Relaxed structures from a DFT study of CH2NCH adsorbed on Al/Ir-terminated IrAl(110)

They can include metastable forms and reference structures, such as a clean host or a free molecule. Learned potentials proposed many of the starting structures, and made any amorphous part.

A slab (Al32C2H3Ir32N), relaxed in rev-vdW-DF2 with the first 32 atoms held:
70
Lattice="10.4141 0 0 -3.4714 9.8185 0 0 0 22.5" pbc="T T F"
Ir 0.868 1.227 6
Al 3.471 1.227 6
Ir 6.075 1.227 6
Al 8.678 1.227 6
Al 0 3.682 6
Ir 2.603 3.682 6
Al 5.207 3.682 6
Ir 7.81 3.682 6
Ir -0.868 6.136 6
Al 1.736 6.136 6
Ir 4.339 6.136 6
Al 6.943 6.136 6
Al -1.736 8.591 6
Ir 0.868 8.591 6
Al 3.471 8.591 6
Ir 6.075 8.591 6
Al 0 0 8.126
Ir 2.603 0 8.126
Al 5.207 0 8.126
Ir 7.81 0 8.126
Ir -0.868 2.455 8.126
Al 1.736 2.455 8.126
Ir 4.339 2.455 8.126
Al 6.943 2.455 8.126
Al -1.736 4.909 8.126
Ir 0.868 4.909 8.126
Al 3.471 4.909 8.126
Ir 6.075 4.909 8.126
Ir -2.603 7.364 8.126
Al 0 7.364 8.126
Ir 2.603 7.364 8.126
Al 5.207 7.364 8.126
Ir 0.868 1.23 10.189
Ir 6.077 1.227 10.197
Ir 2.604 3.686 10.197
Ir 7.786 3.701 10.192
Ir -0.874 6.142 10.201
Ir 0.892 8.574 10.2
Ir 6.078 8.597 10.18
Al 3.467 1.211 10.251
Al 8.678 1.242 10.257
Al -0.013 3.678 10.255
Al 5.217 3.69 10.324
Al 1.736 6.149 10.317
Ir 4.332 6.128 10.256
Al 6.945 6.127 10.306
Al -1.725 8.595 10.263
Al 3.459 8.592 10.298
Ir 2.595 0.003 12.27
Ir 7.841 0.041 12.268
Ir 4.312 2.383 12.261
Ir -0.868 2.453 12.267
Ir 0.811 4.871 12.266
Ir -2.587 7.408 12.283
Al 5.257 7.412 12.335
Ir 6.163 4.861 12.415
Ir 2.523 7.441 12.41
Al 1.708 2.42 12.54
Al 6.951 2.447 12.507
Al 3.378 4.775 12.484
Al 8.668 4.901 12.535
Al -0.019 7.377 12.532
Al 1.724 9.815 12.538
Al 0.021 0.035 12.552
N 4.025 5.63 14.072
C 3.574 6.879 14.065
C 5.361 5.209 14.428
H 4.006 7.572 14.812
H 5.345 4.232 14.926
H 5.904 5.958 15.024

A slab (Al32C2H3Ir32N), relaxed in rev-vdW-DF2 with the first 32 atoms held:
70
Lattice="10.4141 0 0 -3.4714 9.8185 0 0 0 22.5" pbc="T T F"
Ir 0.868 1.227 6
Al 3.471 1.227 6
Ir 6.075 1.227 6
Al 8.678 1.227 6
Al 0 3.682 6
Ir 2.603 3.682 6
Al 5.207 3.682 6
Ir 7.81 3.682 6
Ir -0.868 6.136 6
Al 1.736 6.136 6
Ir 4.339 6.136 6
Al 6.943 6.136 6
Al -1.736 8.591 6
Ir 0.868 8.591 6
Al 3.471 8.591 6
Ir 6.075 8.591 6
Al 0 0 8.126
Ir 2.603 0 8.126
Al 5.207 0 8.126
Ir 7.81 0 8.126
Ir -0.868 2.455 8.126
Al 1.736 2.455 8.126
Ir 4.339 2.455 8.126
Al 6.943 2.455 8.126
Al -1.736 4.909 8.126
Ir 0.868 4.909 8.126
Al 3.471 4.909 8.126
Ir 6.075 4.909 8.126
Ir -2.603 7.364 8.126
Al 0 7.364 8.126
Ir 2.603 7.364 8.126
Al 5.207 7.364 8.126
Ir 0.869 1.225 10.195
Ir 6.048 1.241 10.203
Ir 2.626 3.662 10.203
Ir 7.785 3.705 10.206
Ir -0.869 6.138 10.197
Ir 4.37 6.12 10.206
Ir 0.865 8.592 10.195
Ir 6.077 8.591 10.197
Al 3.465 1.218 10.304
Al 8.673 1.232 10.277
Al -0.001 3.682 10.261
Al 5.204 3.678 10.335
Al 1.742 6.133 10.277
Al 6.952 6.149 10.3
Al -1.736 8.591 10.263
Al 3.472 8.59 10.261
Ir -0.859 2.472 12.27
Ir 0.86 4.891 12.271
Ir -2.581 7.395 12.286
Ir 2.617 7.378 12.27
Ir -0.891 9.785 12.286
Ir 4.324 9.805 12.27
Ir 4.343 2.46 12.42
Ir 6.059 4.886 12.422
Al 10.39 0.015 12.527
Al 1.737 2.441 12.488
Al 6.976 2.43 12.476
Al -1.74 4.92 12.497
Al 3.437 4.932 12.476
Al 0.023 7.347 12.527
Al 5.219 7.363 12.496
Al 1.722 9.815 12.489
C 5.878 4.64 14.487
C 4.487 2.66 14.621
H 4.905 1.723 15.021
H 3.464 2.729 15.021
N 5.244 3.742 15.118
H 6.399 5.384 15.108

A slab (Al32C2H3Ir32N), relaxed in rev-vdW-DF2 with the first 32 atoms held:
70
Lattice="10.4141 0 0 -3.4714 9.8185 0 0 0 22.5" pbc="T T F"
Ir 0.868 1.227 6
Al 3.471 1.227 6
Ir 6.075 1.227 6
Al 8.678 1.227 6
Al 0 3.682 6
Ir 2.603 3.682 6
Al 5.207 3.682 6
Ir 7.81 3.682 6
Ir -0.868 6.136 6
Al 1.736 6.136 6
Ir 4.339 6.136 6
Al 6.943 6.136 6
Al -1.736 8.591 6
Ir 0.868 8.591 6
Al 3.471 8.591 6
Ir 6.075 8.591 6
Al 0 0 8.126
Ir 2.603 0 8.126
Al 5.207 0 8.126
Ir 7.81 0 8.126
Ir -0.868 2.455 8.126
Al 1.736 2.455 8.126
Ir 4.339 2.455 8.126
Al 6.943 2.455 8.126
Al -1.736 4.909 8.126
Ir 0.868 4.909 8.126
Al 3.471 4.909 8.126
Ir 6.075 4.909 8.126
Ir -2.603 7.364 8.126
Al 0 7.364 8.126
Ir 2.603 7.364 8.126
Al 5.207 7.364 8.126
Ir 0.876 1.21 10.227
Ir 6.065 1.234 10.194
Al 0.004 3.683 10.242
Ir 2.61 3.674 10.2
Ir 7.801 3.689 10.193
Ir -0.887 6.136 10.202
Ir 4.349 6.133 10.2
Ir 0.863 8.609 10.201
Al 3.472 8.588 10.242
Ir 6.095 8.59 10.228
Al 3.469 1.229 10.272
Al 8.669 1.234 10.285
Al 5.208 3.681 10.277
Al 1.742 6.133 10.28
Al 6.941 6.139 10.272
Al -1.731 8.588 10.303
Ir 4.332 2.429 12.28
Ir -0.861 2.529 12.258
Ir 0.873 4.854 12.27
Ir 6.097 4.925 12.279
Ir 2.658 7.378 12.271
Ir 4.272 9.787 12.259
Al 0.12 7.279 12.435
Ir -2.494 7.401 12.404
Ir -0.864 9.703 12.401
Al 1.748 2.399 12.514
Al 6.957 2.446 12.483
Al 3.472 4.909 12.493
Al 5.265 7.371 12.515
Al 10.251 0.116 12.588
Al -1.729 4.947 12.568
Al 1.704 9.8 12.567
C -1.919 8.725 13.979
N -3.023 9.514 14.395
H -1.346 8.317 14.828
C -3.366 9.774 15.609
H 9.645 0.585 15.782
H -2.79 9.377 16.452

A slab (Al32C2H3Ir32N), relaxed in rev-vdW-DF2 with the first 32 atoms held:
70
Lattice="10.4141 0 0 -3.4714 9.8185 0 0 0 22.5" pbc="T T F"
Ir 0.868 1.227 6
Al 3.471 1.227 6
Ir 6.075 1.227 6
Al 8.678 1.227 6
Al 0 3.682 6
Ir 2.603 3.682 6
Al 5.207 3.682 6
Ir 7.81 3.682 6
Ir -0.868 6.136 6
Al 1.736 6.136 6
Ir 4.339 6.136 6
Al 6.943 6.136 6
Al -1.736 8.591 6
Ir 0.868 8.591 6
Al 3.471 8.591 6
Ir 6.075 8.591 6
Al 0 0 8.126
Ir 2.603 0 8.126
Al 5.207 0 8.126
Ir 7.81 0 8.126
Ir -0.868 2.455 8.126
Al 1.736 2.455 8.126
Ir 4.339 2.455 8.126
Al 6.943 2.455 8.126
Al -1.736 4.909 8.126
Ir 0.868 4.909 8.126
Al 3.471 4.909 8.126
Ir 6.075 4.909 8.126
Ir -2.603 7.364 8.126
Al 0 7.364 8.126
Ir 2.603 7.364 8.126
Al 5.207 7.364 8.126
Ir 0.875 1.231 10.201
Ir 6.118 1.193 10.232
Ir 2.606 3.684 10.202
Ir 7.817 3.679 10.196
Ir -0.863 6.127 10.188
Ir 4.295 6.154 10.238
Al -1.741 8.583 10.243
Ir 0.912 8.572 10.24
Ir 6.051 8.621 10.211
Al 3.475 1.224 10.283
Al 8.712 1.258 10.26
Al 0.006 3.677 10.255
Al 5.209 3.671 10.254
Al 1.725 6.12 10.306
Al 6.937 6.134 10.274
Al 3.479 8.592 10.277
Ir -0.838 2.48 12.284
Ir 4.372 2.464 12.276
Ir 0.837 4.854 12.288
Ir 6.074 4.862 12.272
Ir -2.592 7.364 12.265
Ir -0.911 9.767 12.267
Al -0.04 7.31 12.414
Ir 2.67 7.322 12.438
Ir 4.405 9.758 12.369
Al 1.772 2.421 12.531
Al 6.967 2.455 12.474
Al 3.467 4.862 12.524
Al 8.656 4.909 12.54
Al 5.3 7.279 12.461
Al -3.456 9.817 12.53
Al 5.039 0.051 12.553
N 2.476 8.821 14.072
C 3.652 9.56 14.129
C 2.362 7.543 14.606
H 1.36 7.236 14.913
H 7.457 0.017 15.142
H 3.187 7.21 15.244

A slab (Al32C2H3Ir32N), relaxed in rev-vdW-DF2 with the first 32 atoms held:
70
Lattice="10.4141 0 0 -3.4714 9.8185 0 0 0 22.5" pbc="T T F"
Ir 0.868 1.227 6
Al 3.471 1.227 6
Ir 6.075 1.227 6
Al 8.678 1.227 6
Al 0 3.682 6
Ir 2.603 3.682 6
Al 5.207 3.682 6
Ir 7.81 3.682 6
Ir -0.868 6.136 6
Al 1.736 6.136 6
Ir 4.339 6.136 6
Al 6.943 6.136 6
Al -1.736 8.591 6
Ir 0.868 8.591 6
Al 3.471 8.591 6
Ir 6.075 8.591 6
Al 0 0 8.126
Ir 2.603 0 8.126
Al 5.207 0 8.126
Ir 7.81 0 8.126
Ir -0.868 2.455 8.126
Al 1.736 2.455 8.126
Ir 4.339 2.455 8.126
Al 6.943 2.455 8.126
Al -1.736 4.909 8.126
Ir 0.868 4.909 8.126
Al 3.471 4.909 8.126
Ir 6.075 4.909 8.126
Ir -2.603 7.364 8.126
Al 0 7.364 8.126
Ir 2.603 7.364 8.126
Al 5.207 7.364 8.126
Ir 6.064 1.213 10.178
Ir 0.826 1.25 10.249
Ir 2.607 3.674 10.201
Ir 7.808 3.682 10.195
Al 1.756 6.144 10.241
Ir 4.366 6.102 10.231
Ir -0.878 6.18 10.182
Ir 0.86 8.598 10.198
Ir 6.108 8.586 10.236
Al 3.451 1.224 10.263
Al 8.677 1.226 10.301
Al 0.019 3.669 10.292
Al 5.196 3.668 10.297
Al 6.938 6.152 10.274
Al -1.746 8.615 10.314
Al 3.479 8.578 10.274
Al -1.574 4.903 12.196
Ir 2.604 0.031 12.301
Ir 4.297 2.405 12.289
Ir 6.09 4.949 12.315
Ir 0.938 4.969 12.256
Ir 2.588 7.346 12.277
Ir 4.312 9.807 12.285
Al 6.853 2.376 12.359
Ir 9.479 2.492 12.405
Ir 7.697 7.312 12.431
Al 0.003 7.418 12.473
Al 5.13 7.383 12.528
Al 10.403 0.013 12.557
Al 1.693 2.484 12.551
Al 3.511 4.885 12.555
Al 1.728 9.783 12.559
N 7.653 4.795 13.833
C 8.145 6.056 13.981
C 8.377 3.559 14.239
H 7.675 2.867 14.726
H -1.571 6.198 14.825
H -1.213 3.799 14.926
